Relaxed surfaces of Sc3Hf5N8 (R-3m)

Miller indices refer to the conventional cell with roughly a = 6.4 Å, c = 15.7 Å. A slab's termination, or an adsorbate's site, needn't be the most stable one. Unless it was free, the lattice is the bulk crystal's, which may come from another functional.

A (01-12) slab (10 Hf, 16 N and 6 Sc atoms), relaxed in r2SCAN with the first 16 atoms held:
32
Lattice="6.3798 0 0 0 6.3825 0 0 0 21.7921" pbc="T T F"
N 1.615 1.578 6.229
N 4.765 1.578 6.229
N 1.61 4.804 6.23
N 4.77 4.804 6.23
Sc 0 3.189 6.343
Hf 0 0.005 6.391
Hf 3.19 0.008 6.379
Hf 3.19 3.188 6.391
Sc 1.595 1.597 8.515
Sc 4.785 1.597 8.515
N 0 3.214 8.53
N 3.19 3.205 8.515
Hf 1.595 4.788 8.515
Hf 4.785 4.788 8.515
N 0 6.371 8.515
N 3.19 6.363 8.5
Hf 0 3.227 10.716
Hf 3.19 3.233 10.708
Hf 0 6.351 10.708
Sc 3.19 6.359 10.721
N 1.592 1.604 10.849
N 4.788 1.604 10.849
N 1.596 4.792 10.825
N 4.784 4.792 10.825
Hf 1.6 1.596 12.919
Hf 4.779 1.596 12.919
N 0 0.044 13.009
N 3.19 0.054 13.045
N 0 3.156 13.02
N 3.19 3.158 13.009
Sc 1.599 4.797 12.957
Sc 4.781 4.797 12.957

A (01-12) slab (10 Hf, 16 N and 6 Sc atoms), relaxed in r2SCAN with the first 16 atoms held:
32
Lattice="6.3798 0 0 0 6.3825 0 0 0 21.7921" pbc="T T F"
N 3.19 0.051 6.242
N 0 0.038 6.268
N 0 3.154 6.257
N 3.19 3.156 6.268
Sc 1.598 4.792 6.346
Sc 4.782 4.792 6.346
Hf 1.6 1.593 6.379
Hf 4.78 1.593 6.379
Hf 0 0.003 8.521
Sc 3.19 0.003 8.521
N 1.589 1.605 8.512
N 4.791 1.605 8.512
Hf 0 3.194 8.521
Hf 3.19 3.194 8.521
N 1.589 4.783 8.53
N 4.791 4.783 8.53
Sc 1.578 1.611 10.724
Sc 4.802 1.611 10.724
Hf 1.578 4.769 10.72
Hf 4.802 4.769 10.72
N 0 3.196 10.815
N 3.19 3.192 10.839
N 0 6.38 10.839
N 3.19 6.37 10.852
Hf 0 0.006 12.911
Hf 3.19 0.006 12.916
Hf 3.19 3.181 12.912
Sc 0 3.184 12.955
N 1.612 4.803 13.042
N 4.768 4.803 13.042
N 1.615 1.574 13.056
N 4.765 1.574 13.056

A (01-12) slab with CO added as an adsorbate (1 C, 10 Hf, 16 N, 1 O and 6 Sc atoms), relaxed in r2SCAN with the first 16 atoms held:
34
Lattice="6.3798 0 0 0 6.3825 0 0 0 21.7921" pbc="T T F"
N 1.615 1.578 6.229
N 4.765 1.578 6.229
N 1.61 4.804 6.23
N 4.77 4.804 6.23
Sc 0 3.189 6.343
Hf 0 0.005 6.391
Hf 3.19 0.008 6.379
Hf 3.19 3.188 6.391
Sc 1.595 1.597 8.515
Sc 4.785 1.597 8.515
N 0 3.214 8.53
N 3.19 3.205 8.515
Hf 1.595 4.788 8.515
Hf 4.785 4.788 8.515
N 0 6.371 8.515
N 3.19 6.363 8.5
Hf 6.372 3.212 10.731
Hf 3.178 3.201 10.753
N 1.588 4.785 10.844
N 4.781 4.793 10.815
Hf 0.009 6.36 10.764
Sc 3.175 6.372 10.764
N 1.598 1.595 10.872
N 4.782 1.592 10.868
N 6.333 3.256 12.779
N 3.223 3.151 12.914
Sc 4.759 4.765 13.034
N 0.001 6.367 12.977
N 3.171 0.053 13.124
Hf 1.55 1.627 13.121
Hf 4.766 1.575 13.084
Sc 1.625 4.76 13.13
C 6.233 2.87 14.162
O 1.099 3.185 14.711

A (01-12) slab with CO added as an adsorbate (1 C, 10 Hf, 16 N, 1 O and 6 Sc atoms), relaxed in r2SCAN with the first 16 atoms held:
34
Lattice="6.3798 0 0 0 6.3825 0 0 0 21.7921" pbc="T T F"
N 3.19 0.051 6.242
N 0 0.038 6.268
N 0 3.154 6.257
N 3.19 3.156 6.268
Sc 1.598 4.792 6.346
Sc 4.782 4.792 6.346
Hf 1.6 1.593 6.379
Hf 4.78 1.593 6.379
Hf 0 0.003 8.521
Sc 3.19 0.003 8.521
N 1.589 1.605 8.512
N 4.791 1.605 8.512
Hf 0 3.194 8.521
Hf 3.19 3.194 8.521
N 1.589 4.783 8.53
N 4.791 4.783 8.53
Sc 1.6 1.626 10.754
Sc 4.78 1.626 10.754
N 0 3.201 10.828
N 3.19 3.193 10.791
Hf 1.599 4.752 10.751
Hf 4.781 4.752 10.751
N 0 6.373 10.812
N 3.19 6.365 10.858
Hf 0 0.011 12.899
Hf 3.19 0.012 12.939
N 1.596 1.555 13.03
N 4.784 1.554 13.029
Sc 0 3.181 12.987
Hf 3.191 3.189 13.043
N 1.59 4.828 13.014
N 4.79 4.829 13.013
C 3.212 3.263 15.308
O 3.231 3.337 16.456
